Relaxed structures from a DFT study of Ti on Si's site at the C core of the basal 90° Shockley partial in SiC (P63mc)

They can include metastable forms and reference structures, such as a clean host or a free molecule. Learned potentials proposed many of the starting structures, and made any amorphous part.

The defect in the dipole's cell (C448Si447Ti), relaxed in r2SCAN:
896
Lattice="19.5527 -20.1928 -1.5565 17.7566 20.1928 1.5522 0 0 12.3107" pbc="T T T"
Si 8.976 -2.386 -0.175
C 8.891 -5.505 -0.059
C 17.578 -17.966 -0.018
Si 19.369 -17.343 -0.015
C 19.455 -15.449 -0.015
Si 15.939 -14.795 -0.014
Si 21.243 -14.824 -0.017
C 15.97 -12.905 -0.013
C 21.284 -12.921 -0.016
Si 14.206 -12.275 -0.013
Si 19.512 -12.288 -0.014
Si 24.853 -12.307 -0.022
C 14.205 -10.402 -0.012
C 19.521 -10.396 -0.013
C 24.866 -10.396 -0.016
Si 12.43 -9.792 -0.013
Si 17.743 -9.765 -0.011
Si 23.084 -9.754 -0.014
Si 28.433 -9.759 -0.017
C 12.413 -7.918 -0.017
C 17.721 -7.873 -0.01
C 23.076 -7.844 -0.01
C 28.442 -7.83 -0.01
Si 8.884 -7.354 -0.033
Si 14.172 -7.283 -0.01
Si 19.49 -7.24 -0.009
Si 24.858 -7.197 -0.009
Si 30.234 -7.205 -0.018
C 14.132 -5.406 -0.006
C 19.437 -5.35 -0.007
C 24.829 -5.285 -0.004
C 30.259 -5.288 -0.022
Si 10.646 -4.888 -0.015
Si 5.408 -4.805 -0.014
Si 15.876 -4.749 -0.005
Si 21.202 -4.706 -0.009
Si 32.08 -4.689 -0.013
Si 26.618 -4.617 0.03
C 10.655 -3.056 -0.003
C 5.484 -2.902 -0.006
C 15.776 -2.857 0.003
C 21.086 -2.81 -0.01
C 32.161 -2.784 -0.019
Si 3.752 -2.253 0.003
Si 13.992 -2.254 0.006
Si 19.267 -2.197 -0.004
Si 24.641 -2.115 0.012
Si 30.373 -2.107 -0.031
C 3.909 -0.394 0.032
C 13.788 -0.366 0.03
C 19.057 -0.312 -0.001
C 36.003 -0.305 -0.01
C 26.563 -2.683 0.091
Si 11.994 0.229 0.076
Ti 5.898 0.203 0.195
Si 27.168 0.538 0.37
Si 9.409 0.197 1.225
C 8.092 -3.035 1.379
Si 25.078 0.535 1.404
C 8.966 2.093 1.418
C 20.23 -17.98 1.528
C 22.12 -15.466 1.523
C 16.806 -15.432 1.524
Si 18.584 -14.808 1.523
Si 23.919 -14.846 1.519
C 13.326 -12.883 1.527
C 18.623 -12.912 1.524
C 23.953 -12.935 1.52
Si 16.856 -12.281 1.525
Si 22.178 -12.294 1.523
C 11.549 -10.411 1.527
C 16.86 -10.398 1.526
C 22.191 -10.393 1.525
C 27.54 -10.406 1.522
Si 9.773 -9.808 1.525
Si 15.085 -9.777 1.527
Si 20.408 -9.761 1.527
Si 25.76 -9.753 1.523
C 9.766 -7.944 1.514
C 15.064 -7.894 1.527
C 20.391 -7.861 1.529
C 25.762 -7.83 1.528
Si 11.531 -7.328 1.528
Si 16.825 -7.257 1.53
Si 22.167 -7.225 1.529
Si 27.549 -7.187 1.534
C 6.259 -5.454 1.519
C 11.512 -5.468 1.532
C 16.773 -5.371 1.533
C 22.119 -5.33 1.531
C 27.556 -5.267 1.546
Si 8.036 -4.882 1.464
Si 13.245 -4.789 1.532
Si 18.527 -4.726 1.533
Si 23.892 -4.675 1.533
Si 29.383 -4.655 1.531
C 2.878 -2.882 1.546
C 13.173 -2.898 1.545
C 18.414 -2.833 1.535
C 23.775 -2.781 1.536
C 29.453 -2.758 1.531
Si 6.401 -2.361 1.544
Si 11.403 -2.314 1.532
Si 16.612 -2.217 1.543
Si 21.938 -2.174 1.533
Si 33.114 -2.174 1.524
C 21.692 -0.292 1.531
C 33.356 -0.281 1.498
Si 19.894 0.328 1.541
Si 35.157 0.336 1.52
Si 29.924 0.395 1.522
C 3.356 2.189 1.54
C 19.725 2.221 1.543
Si 5.186 2.808 1.536
Si 10.754 2.756 1.519
Si 16.155 2.822 1.547
Si 21.469 2.865 1.54
Si 31.857 2.894 1.541
C 5.248 4.708 1.534
C 10.69 4.66 1.531
C 16.068 4.712 1.543
C 21.396 4.75 1.545
C 31.92 4.78 1.541
Si 7.06 5.313 1.507
Si 12.471 5.316 1.54
Si 17.839 5.355 1.543
Si 28.425 5.458 1.547
C 7.078 7.234 1.526
C 12.445 7.227 1.541
C 17.798 7.251 1.543
C 23.118 7.283 1.548
C 28.426 7.322 1.542
Si 10.657 7.857 1.538
Si 16.013 7.87 1.543
Si 21.342 7.887 1.545
Si 26.651 7.915 1.548
C 10.659 9.775 1.541
C 16.007 9.764 1.543
C 21.329 9.765 1.543
C 26.644 9.776 1.54
Si 14.229 10.402 1.543
Si 19.558 10.396 1.543
Si 24.867 10.383 1.541
C 14.251 12.309 1.545
C 19.572 12.287 1.544
C 24.866 12.251 1.537
Si 16.039 12.929 1.545
Si 21.348 12.9 1.542
C 16.094 14.823 1.547
C 21.388 14.783 1.543
Si 17.889 15.448 1.547
Si 16.252 17.993 1.548
Si 27.66 -2.092 1.606
C 11.167 -0.423 1.597
C 1.321 -0.319 1.554
C 16.393 -0.331 1.56
Si 3.127 0.294 1.556
Si 14.572 0.284 1.586
C 14.383 2.178 1.552
C 30.082 2.288 1.557
C 24.91 2.387 1.551
Si 26.661 2.991 1.601
C 26.664 4.847 1.573
Si 23.147 5.404 1.551
C 18 17.344 1.551
C 28.154 -0.239 1.736
C 6.895 -0.544 1.853
C 8.347 -0.56 2.546
Si 8.839 -2.379 2.931
Si 8.885 -7.343 3.049
C 8.883 -5.484 3.027
Si 24.682 -2.119 3.044
C 24.409 -0.237 3.001
C 30.817 -0.249 3.013
Si 22.553 0.36 3.05
Si 32.56 0.361 3.049
Si 7.947 2.72 2.974
C 7.957 4.643 3.026
C 17.573 -17.964 3.061
Si 19.365 -17.34 3.063
C 19.451 -15.447 3.062
Si 15.949 -14.782 3.064
Si 21.24 -14.822 3.061
C 15.977 -12.897 3.065
C 21.282 -12.92 3.061
Si 14.208 -12.277 3.067
Si 19.51 -12.287 3.063
Si 24.855 -12.309 3.056
C 14.207 -10.405 3.067
C 19.52 -10.395 3.066
C 24.867 -10.397 3.062
Si 12.432 -9.796 3.065
Si 17.742 -9.767 3.066
Si 23.084 -9.755 3.064
Si 28.433 -9.758 3.063
C 12.419 -7.928 3.062
C 17.72 -7.874 3.068
C 23.076 -7.844 3.067
C 28.442 -7.829 3.073
Si 14.174 -7.285 3.065
Si 19.489 -7.241 3.069
Si 24.858 -7.198 3.067
Si 30.234 -7.205 3.074
C 14.135 -5.408 3.067
C 19.435 -5.352 3.071
C 24.831 -5.288 3.069
C 30.261 -5.288 3.083
Si 5.411 -4.82 3.068
Si 10.627 -4.841 3.056
Si 15.875 -4.747 3.073
Si 21.199 -4.708 3.07
Si 32.086 -4.697 3.072
Si 26.621 -4.62 3.075
C 10.596 -2.952 3.066
C 5.5 -2.941 3.077
C 15.773 -2.854 3.08
C 21.08 -2.815 3.071
C 32.18 -2.802 3.076
C 26.571 -2.687 3.078
Si 3.788 -2.251 3.074
Si 13.983 -2.249 3.09
Si 19.264 -2.199 3.075
Si 30.411 -2.111 3.068
C 3.989 -0.351 3.089
C 13.703 -0.367 3.145
C 19.046 -0.315 3.074
C 35.992 -0.302 3.074
Si 0.492 0.322 3.092
Si 17.248 0.311 3.088
C 6.072 2.14 3.064
C 11.665 2.119 3.091
C 17.071 2.204 3.084
C 22.354 2.247 3.082
C 32.709 2.255 3.074
C 27.525 2.377 3.147
Si 2.488 2.829 3.084
Si 13.455 2.782 3.092
Si 18.825 2.843 3.08
Si 24.07 2.93 3.101
Si 34.484 2.871 3.072
Si 29.276 2.999 3.091
C 13.378 4.681 3.082
C 18.741 4.73 3.081
C 24.03 4.801 3.101
C 29.299 4.851 3.081
Si 9.761 5.281 3.065
Si 15.158 5.335 3.083
Si 20.501 5.374 3.083
Si 25.782 5.445 3.107
Si 31.069 5.436 3.08
C 9.759 7.21 3.074
C 15.123 7.239 3.082
C 20.463 7.263 3.083
C 25.769 7.311 3.091
Si 7.979 7.866 3.069
Si 13.334 7.861 3.082
Si 18.683 7.878 3.082
Si 23.994 7.904 3.086
Si 29.31 7.918 3.082
C 13.332 9.768 3.082
C 18.672 9.765 3.082
C 23.983 9.77 3.081
Si 11.553 10.42 3.081
Si 16.898 10.398 3.082
Si 22.211 10.391 3.081
C 11.568 12.344 3.084
C 16.918 12.296 3.083
C 22.218 12.271 3.08
Si 18.698 12.916 3.083
Si 23.991 12.869 3.075
Si 13.366 12.951 3.083
C 18.75 14.804 3.086
C 13.41 14.851 3.084
Si 20.534 15.422 3.087
Si 15.22 15.467 3.085
C 15.325 17.365 3.086
Si 18.903 17.976 3.094
Si 5.793 0.25 3.154
Si 11.825 0.218 3.193
Si 27.874 0.565 3.442
Si 8.366 0.206 4.327
C 8.064 -3.012 4.51
Si 29.967 0.54 4.47
C 8.8 2.08 4.508
C 20.229 -17.978 4.6
Si 22.036 -17.359 4.602
C 22.118 -15.463 4.597
C 16.803 -15.434 4.602
Si 18.582 -14.809 4.602
Si 23.918 -14.846 4.592
C 13.323 -12.89 4.606
C 18.622 -12.912 4.603
C 23.953 -12.935 4.594
Si 16.856 -12.281 4.605
Si 22.178 -12.294 4.599
C 11.55 -10.411 4.604
C 16.86 -10.397 4.606
C 22.191 -10.393 4.603
C 27.539 -10.408 4.598
Si 9.774 -9.81 4.601
Si 15.084 -9.775 4.605
Si 20.409 -9.76 4.604
Si 25.761 -9.752 4.601
C 9.767 -7.947 4.588
C 15.063 -7.891 4.606
C 20.393 -7.859 4.607
C 25.761 -7.828 4.607
Si 11.53 -7.326 4.594
Si 16.824 -7.256 4.608
Si 22.17 -7.222 4.606
Si 27.544 -7.177 4.612
C 6.259 -5.464 4.6
C 11.512 -5.463 4.589
C 16.773 -5.371 4.611
C 22.125 -5.324 4.608
C 27.534 -5.243 4.624
Si 8.024 -4.872 4.564
Si 13.251 -4.8 4.608
Si 18.527 -4.726 4.611
Si 23.903 -4.668 4.606
Si 29.338 -4.604 4.608
C 2.893 -2.865 4.616
C 13.188 -2.92 4.62
C 18.412 -2.834 4.614
C 23.809 -2.765 4.599
C 29.335 -2.63 4.603
Si 11.423 -2.369 4.636
Si 6.383 -2.298 4.613
Si 16.613 -2.217 4.62
Si 21.95 -2.172 4.603
Si 33.125 -2.174 4.607
C 1.362 -0.318 4.631
C 16.407 -0.331 4.626
C 21.693 -0.293 4.58
C 33.356 -0.282 4.604
Si 14.598 0.286 4.644
Si 19.892 0.328 4.603
Si 35.153 0.338 4.614
Si 25.118 0.387 4.6
C 3.369 2.188 4.626
C 14.399 2.18 4.626
C 19.72 2.22 4.618
C 24.957 2.285 4.633
C 30.139 2.391 4.62
Si 10.687 2.685 4.603
Si 5.201 2.787 4.625
Si 16.163 2.825 4.623
Si 21.462 2.865 4.618
Si 31.89 2.937 4.615
C 10.657 4.62 4.611
C 5.256 4.691 4.612
C 16.073 4.714 4.621
C 21.393 4.751 4.621
C 26.662 4.833 4.649
C 31.94 4.809 4.616
Si 7.064 5.296 4.587
Si 12.454 5.296 4.617
Si 17.841 5.357 4.621
Si 23.14 5.417 4.627
Si 28.425 5.447 4.63
C 7.08 7.224 4.603
C 12.436 7.216 4.618
C 17.8 7.252 4.621
C 23.115 7.291 4.625
C 28.426 7.315 4.623
Si 10.653 7.856 4.614
Si 16.014 7.87 4.62
Si 21.339 7.89 4.622
Si 26.651 7.914 4.627
C 10.658 9.774 4.618
C 16.007 9.765 4.621
C 21.327 9.767 4.62
C 26.644 9.774 4.617
Si 14.23 10.405 4.62
Si 19.557 10.396 4.621
Si 24.869 10.384 4.618
C 14.25 12.312 4.622
C 19.571 12.286 4.621
C 24.868 12.255 4.613
Si 16.04 12.93 4.622
Si 21.347 12.896 4.621
C 16.093 14.824 4.624
C 21.39 14.776 4.622
Si 17.889 15.449 4.625
C 17.998 17.347 4.631
Si 16.248 17.994 4.628
Si 27.379 -2.064 4.673
C 6.607 -0.4 4.699
Si 3.186 0.297 4.652
Si 26.668 2.973 4.675
C 11.03 -0.539 4.846
C 26.892 -0.232 4.798
C 9.494 -0.557 5.545
Si 8.979 -2.388 5.985
C 17.576 -17.965 6.136
Si 19.367 -17.341 6.139
C 19.453 -15.448 6.139
Si 15.938 -14.795 6.141
Si 21.242 -14.823 6.138
C 15.97 -12.905 6.142
C 21.283 -12.92 6.139
Si 14.206 -12.275 6.143
Si 19.512 -12.287 6.141
Si 24.853 -12.306 6.133
C 14.205 -10.402 6.143
C 19.521 -10.395 6.143
C 24.866 -10.395 6.139
Si 12.43 -9.792 6.143
Si 17.742 -9.765 6.144
Si 23.084 -9.754 6.142
Si 28.433 -9.759 6.138
C 12.413 -7.919 6.14
C 17.721 -7.873 6.146
C 23.076 -7.843 6.145
C 28.442 -7.83 6.145
Si 8.884 -7.355 6.124
Si 14.172 -7.284 6.146
Si 19.49 -7.24 6.146
Si 24.858 -7.197 6.146
Si 30.234 -7.205 6.137
C 8.892 -5.507 6.1
C 19.437 -5.35 6.148
C 30.259 -5.288 6.133
Si 10.647 -4.89 6.142
Si 5.409 -4.812 6.136
Si 21.202 -4.706 6.147
Si 32.079 -4.689 6.142
C 5.492 -2.926 6.138
C 21.086 -2.81 6.145
C 32.16 -2.784 6.136
Si 30.372 -2.107 6.125
C 24.232 -0.261 6.104
C 36.008 -0.304 6.143
C 30.638 -0.216 6.077
Si 22.489 0.351 6.13
Si 32.491 0.371 6.121
C 11.691 2.121 6.146
Si 7.955 2.725 6.093
C 7.959 4.647 6.125
Si 9.761 5.284 6.145
Si 7.978 7.865 6.146
C 14.132 -5.407 6.151
C 24.829 -5.285 6.152
Si 15.876 -4.749 6.152
Si 26.618 -4.617 6.185
C 10.657 -3.059 6.155
C 15.777 -2.857 6.16
C 26.563 -2.683 6.246
Si 13.993 -2.255 6.164
Si 3.79 -2.238 6.161
Si 19.267 -2.198 6.151
Si 24.641 -2.115 6.167
C 13.789 -0.367 6.187
C 4.055 -0.345 6.216
C 19.057 -0.312 6.154
Si 11.996 0.228 6.234
Si 0.498 0.322 6.158
Si 17.243 0.311 6.168
C 6.099 2.144 6.179
C 17.069 2.204 6.164
C 22.345 2.246 6.152
C 32.696 2.257 6.152
C 27.513 2.354 6.226
Si 13.467 2.795 6.156
Si 18.826 2.841 6.16
Si 24.065 2.934 6.155
Si 29.267 2.947 6.174
Si 34.479 2.869 6.153
C 13.383 4.688 6.157
C 18.741 4.729 6.16
C 24.027 4.803 6.159
C 29.293 4.82 6.168
Si 15.161 5.339 6.157
Si 20.501 5.373 6.161
Si 25.782 5.442 6.181
Si 31.063 5.425 6.158
C 9.759 7.212 6.152
C 15.124 7.24 6.158
C 20.463 7.262 6.161
C 25.769 7.31 6.168
Si 13.335 7.86 6.156
Si 18.683 7.878 6.16
Si 23.994 7.903 6.164
Si 29.31 7.919 6.16
C 13.334 9.765 6.157
C 18.672 9.765 6.16
C 23.984 9.77 6.158
Si 11.555 10.415 6.158
Si 16.898 10.399 6.16
Si 22.211 10.389 6.159
C 11.574 12.333 6.162
C 16.918 12.298 6.161
C 22.218 12.268 6.158
Si 13.368 12.948 6.163
Si 18.7 12.918 6.16
Si 23.992 12.864 6.155
C 13.416 14.848 6.166
C 18.753 14.808 6.162
Si 20.54 15.43 6.162
Si 15.223 15.465 6.164
C 15.331 17.363 6.166
Si 18.913 17.979 6.169
Si 5.933 0.247 6.278
Si 27.168 0.538 6.525
Si 9.416 0.206 7.367
C 8.072 -3.029 7.527
Si 8.03 -4.878 7.619
Si 25.078 0.535 7.559
C 8.971 2.098 7.571
C 20.227 -17.979 7.679
Si 22.037 -17.361 7.683
C 22.118 -15.464 7.678
C 16.806 -15.433 7.679
Si 18.584 -14.808 7.678
Si 23.917 -14.843 7.67
C 13.326 -12.883 7.683
C 18.623 -12.912 7.679
C 23.952 -12.933 7.672
Si 16.856 -12.281 7.68
Si 22.177 -12.293 7.677
C 11.549 -10.411 7.683
C 16.86 -10.398 7.682
C 22.19 -10.392 7.68
C 27.54 -10.406 7.676
Si 9.773 -9.808 7.681
Si 15.085 -9.777 7.683
Si 20.408 -9.761 7.682
Si 25.76 -9.752 7.679
C 9.765 -7.944 7.671
C 15.064 -7.894 7.683
C 20.391 -7.861 7.685
C 25.762 -7.83 7.684
Si 11.531 -7.326 7.685
Si 16.825 -7.257 7.685
Si 22.167 -7.225 7.684
Si 27.548 -7.186 7.689
C 6.257 -5.456 7.674
C 11.511 -5.465 7.69
C 16.774 -5.371 7.689
C 22.119 -5.33 7.687
C 27.556 -5.267 7.701
Si 13.244 -4.788 7.689
Si 18.528 -4.726 7.688
Si 23.892 -4.675 7.688
Si 29.383 -4.655 7.686
C 2.886 -2.872 7.691
C 13.171 -2.897 7.702
C 18.414 -2.833 7.691
C 23.775 -2.781 7.691
C 29.453 -2.758 7.687
Si 6.373 -2.356 7.683
Si 11.4 -2.311 7.69
Si 16.612 -2.216 7.7
Si 21.939 -2.174 7.689
Si 33.114 -2.173 7.678
C 1.338 -0.317 7.696
C 16.394 -0.331 7.716
C 21.693 -0.292 7.686
C 33.355 -0.281 7.65
Si 3.145 0.302 7.71
Si 14.573 0.285 7.742
Si 19.894 0.329 7.697
Si 35.154 0.336 7.671
Si 29.923 0.395 7.678
C 3.351 2.195 7.698
C 14.384 2.178 7.708
C 19.725 2.221 7.698
C 30.081 2.288 7.712
C 24.91 2.387 7.707
Si 5.18 2.802 7.692
Si 10.755 2.759 7.673
Si 16.155 2.822 7.703
Si 21.469 2.865 7.696
Si 31.856 2.894 7.696
C 5.247 4.702 7.686
C 10.69 4.662 7.687
C 16.069 4.713 7.698
C 21.396 4.75 7.701
C 26.664 4.847 7.729
C 31.92 4.78 7.696
Si 7.056 5.311 7.662
Si 12.471 5.317 7.695
Si 17.839 5.355 7.698
Si 23.147 5.404 7.707
Si 28.425 5.458 7.703
C 7.077 7.233 7.681
C 12.444 7.228 7.696
C 17.799 7.251 7.698
C 23.119 7.283 7.703
C 28.426 7.322 7.698
Si 10.655 7.856 7.693
Si 16.013 7.87 7.698
Si 21.342 7.887 7.7
Si 26.651 7.915 7.704
C 10.658 9.774 7.696
C 16.007 9.765 7.698
C 21.329 9.765 7.698
C 26.644 9.776 7.695
Si 14.229 10.402 7.698
Si 19.558 10.396 7.698
Si 24.868 10.382 7.697
C 24.867 12.25 7.693
C 14.251 12.309 7.701
C 19.572 12.286 7.699
Si 16.04 12.929 7.7
Si 21.347 12.898 7.697
C 16.095 14.823 7.702
C 21.39 14.78 7.697
Si 17.891 15.449 7.702
C 18.003 17.345 7.705
Si 16.254 17.994 7.703
Si 27.66 -2.092 7.762
C 11.164 -0.421 7.759
Si 26.661 2.991 7.757
C 6.75 -0.519 7.906
C 28.153 -0.239 7.892
C 8.28 -0.524 8.627
Si 8.807 -2.354 9.069
Si 7.944 2.723 9.125
C 17.573 -17.965 9.216
Si 19.365 -17.342 9.218
C 19.452 -15.448 9.218
Si 15.949 -14.782 9.219
Si 21.241 -14.822 9.216
C 15.977 -12.898 9.221
C 21.282 -12.919 9.216
Si 14.208 -12.278 9.223
Si 19.511 -12.288 9.219
Si 24.855 -12.309 9.21
C 14.207 -10.405 9.222
C 19.52 -10.395 9.221
C 24.867 -10.397 9.217
Si 12.432 -9.796 9.221
Si 17.742 -9.767 9.222
Si 23.084 -9.755 9.219
Si 28.433 -9.758 9.218
C 12.419 -7.927 9.218
C 17.72 -7.874 9.224
C 23.076 -7.844 9.223
C 28.442 -7.829 9.228
Si 8.883 -7.34 9.204
Si 14.174 -7.284 9.221
Si 19.489 -7.241 9.224
Si 24.858 -7.198 9.223
Si 30.234 -7.205 9.23
C 8.878 -5.479 9.182
C 14.135 -5.407 9.223
C 19.435 -5.352 9.227
C 24.831 -5.288 9.224
C 30.261 -5.288 9.238
Si 5.407 -4.819 9.222
Si 10.619 -4.832 9.21
Si 15.875 -4.747 9.228
Si 21.2 -4.708 9.226
Si 32.086 -4.697 9.228
Si 26.621 -4.62 9.23
C 5.49 -2.94 9.228
C 10.575 -2.936 9.218
C 15.773 -2.853 9.236
C 21.08 -2.815 9.226
C 32.18 -2.802 9.231
C 26.571 -2.688 9.233
Si 3.778 -2.25 9.23
Si 13.982 -2.248 9.245
Si 19.264 -2.199 9.231
Si 24.682 -2.119 9.2
Si 30.411 -2.111 9.223
C 19.047 -0.315 9.229
C 35.987 -0.302 9.22
C 24.409 -0.237 9.156
C 30.817 -0.249 9.168
Si 0.485 0.322 9.233
Si 17.249 0.311 9.243
Si 22.553 0.36 9.205
Si 32.56 0.361 9.204
C 6.068 2.135 9.213
C 11.665 2.122 9.245
C 17.071 2.205 9.239
C 22.354 2.247 9.237
C 32.709 2.255 9.229
Si 13.456 2.784 9.247
Si 18.826 2.844 9.235
Si 34.484 2.87 9.227
Si 29.276 2.999 9.247
C 7.955 4.645 9.18
C 13.379 4.682 9.236
C 18.741 4.731 9.237
C 29.299 4.851 9.237
Si 9.76 5.282 9.221
Si 15.159 5.336 9.238
Si 20.501 5.374 9.238
Si 31.07 5.436 9.235
C 9.759 7.211 9.23
C 15.123 7.239 9.237
C 20.463 7.262 9.238
C 25.769 7.311 9.247
Si 7.978 7.866 9.223
Si 13.334 7.862 9.237
Si 18.683 7.878 9.237
Si 23.994 7.904 9.242
Si 29.31 7.918 9.238
C 13.332 9.768 9.237
C 18.672 9.765 9.237
C 23.984 9.77 9.236
Si 11.553 10.421 9.235
Si 16.898 10.399 9.237
Si 22.211 10.39 9.236
C 11.568 12.344 9.239
C 16.918 12.297 9.238
C 22.217 12.269 9.235
Si 18.699 12.917 9.238
Si 23.99 12.868 9.231
Si 13.366 12.951 9.238
C 18.752 14.806 9.239
C 13.41 14.851 9.238
Si 20.537 15.426 9.237
Si 15.22 15.467 9.239
C 15.324 17.365 9.239
Si 18.908 17.978 9.244
C 3.962 -0.352 9.251
C 13.703 -0.365 9.301
Si 5.754 0.247 9.283
C 27.525 2.377 9.303
Si 24.07 2.93 9.257
C 24.03 4.801 9.256
Si 25.782 5.445 9.262
Si 11.826 0.221 9.351
Si 27.874 0.565 9.598
Si 8.345 0.225 10.454
Si 29.968 0.54 10.626
Si 23.919 -14.845 10.746
C 23.953 -12.935 10.75
C 9.766 -7.946 10.742
Si 11.529 -7.324 10.747
C 11.509 -5.459 10.741
Si 8.021 -4.866 10.717
C 8.054 -3.003 10.661
C 21.693 -0.293 10.736
C 8.8 2.089 10.658
Si 7.065 5.3 10.742
C 20.229 -17.981 10.756
Si 22.037 -17.361 10.756
C 22.119 -15.464 10.753
C 16.804 -15.435 10.758
Si 18.583 -14.81 10.758
C 13.322 -12.89 10.761
C 18.623 -12.913 10.758
Si 16.857 -12.281 10.76
Si 22.178 -12.294 10.755
C 11.55 -10.411 10.76
C 16.86 -10.398 10.761
C 22.191 -10.393 10.758
C 27.539 -10.407 10.754
Si 9.774 -9.809 10.755
Si 15.085 -9.775 10.761
Si 20.409 -9.76 10.76
Si 25.761 -9.752 10.757
C 15.063 -7.891 10.761
C 20.393 -7.859 10.762
C 25.761 -7.828 10.762
Si 16.824 -7.256 10.763
Si 22.17 -7.222 10.762
Si 27.544 -7.177 10.767
C 6.255 -5.456 10.758
C 16.773 -5.371 10.766
C 22.125 -5.325 10.764
C 27.534 -5.243 10.78
Si 13.249 -4.798 10.762
Si 18.527 -4.726 10.766
Si 23.903 -4.668 10.762
Si 29.338 -4.604 10.763
C 2.879 -2.879 10.764
C 13.183 -2.918 10.772
C 18.413 -2.833 10.77
C 23.809 -2.765 10.754
C 29.336 -2.63 10.759
Si 11.416 -2.364 10.787
Si 6.369 -2.3 10.762
Si 16.613 -2.217 10.775
Si 21.95 -2.172 10.759
Si 33.125 -2.175 10.761
Si 27.379 -2.064 10.828
C 6.597 -0.416 10.79
C 1.326 -0.318 10.771
C 16.408 -0.331 10.782
C 33.356 -0.282 10.759
Si 3.14 0.292 10.797
Si 14.599 0.287 10.8
Si 19.892 0.328 10.758
Si 35.154 0.336 10.767
Si 25.118 0.387 10.755
C 3.364 2.187 10.779
C 14.399 2.181 10.781
C 19.72 2.22 10.773
C 24.957 2.285 10.788
C 30.14 2.391 10.775
Si 10.687 2.689 10.756
Si 5.202 2.793 10.771
Si 16.163 2.825 10.778
Si 21.462 2.865 10.773
Si 31.891 2.936 10.77
Si 26.668 2.973 10.83
C 10.658 4.623 10.766
C 5.252 4.7 10.759
C 16.073 4.715 10.776
C 21.393 4.751 10.777
C 26.662 4.833 10.804
C 31.94 4.808 10.772
Si 12.455 5.298 10.772
Si 17.841 5.357 10.776
Si 23.14 5.417 10.783
Si 28.425 5.447 10.786
C 7.081 7.227 10.758
C 12.437 7.217 10.773
C 17.8 7.252 10.776
C 23.114 7.291 10.78
C 28.425 7.315 10.779
Si 10.655 7.858 10.769
Si 16.014 7.87 10.775
Si 21.339 7.89 10.778
Si 26.651 7.914 10.782
C 10.658 9.776 10.773
C 16.007 9.765 10.776
C 21.327 9.767 10.776
C 26.643 9.774 10.773
Si 14.23 10.405 10.775
Si 19.557 10.396 10.776
Si 24.868 10.385 10.774
C 14.25 12.312 10.777
C 19.57 12.285 10.776
C 24.867 12.257 10.77
Si 16.039 12.93 10.777
Si 21.346 12.896 10.774
C 16.093 14.824 10.778
C 21.387 14.776 10.774
Si 17.888 15.449 10.778
C 17.997 17.347 10.78
Si 16.247 17.994 10.779
C 11.024 -0.534 10.999
C 26.892 -0.232 10.954
C 9.478 -0.554 11.68
C 30.639 -0.216 12.233
Si 7.962 2.743 12.245
C 24.233 -0.261 12.259
Si 0.49 0.319 12.314
Si 17.243 0.311 12.324
Si 22.489 0.351 12.285
Si 32.494 0.371 12.277
C 11.69 2.122 12.3
C 6.122 2.226 12.317
C 17.069 2.204 12.32
C 22.345 2.246 12.308
C 32.697 2.256 12.308
Si 13.467 2.795 12.311
Si 18.825 2.841 12.315
Si 24.065 2.934 12.31
Si 29.267 2.947 12.33
Si 34.48 2.867 12.309
C 7.971 4.662 12.28
C 13.383 4.689 12.312
C 18.741 4.729 12.315
C 24.027 4.803 12.314
C 29.293 4.82 12.323
Si 9.766 5.292 12.3
Si 15.161 5.339 12.313
Si 20.501 5.373 12.316
Si 25.782 5.443 12.336
Si 31.063 5.425 12.313
C 9.763 7.218 12.307
C 15.124 7.24 12.313
C 20.463 7.262 12.316
C 25.769 7.31 12.323
Si 7.979 7.866 12.301
Si 13.335 7.86 12.311
Si 18.683 7.878 12.316
Si 23.994 7.903 12.319
Si 29.31 7.919 12.315
C 13.334 9.766 12.313
C 18.672 9.765 12.315
C 23.983 9.77 12.314
Si 11.556 10.416 12.313
Si 16.898 10.398 12.315
Si 22.211 10.39 12.314
C 11.574 12.333 12.317
C 16.917 12.296 12.316
C 22.217 12.27 12.313
Si 13.368 12.949 12.318
Si 18.698 12.916 12.316
Si 23.99 12.868 12.311
C 13.416 14.848 12.321
C 18.749 14.805 12.317
Si 20.534 15.423 12.313
Si 15.223 15.465 12.319
C 15.331 17.363 12.32
Si 18.902 17.978 12.32
C 27.514 2.354 12.382
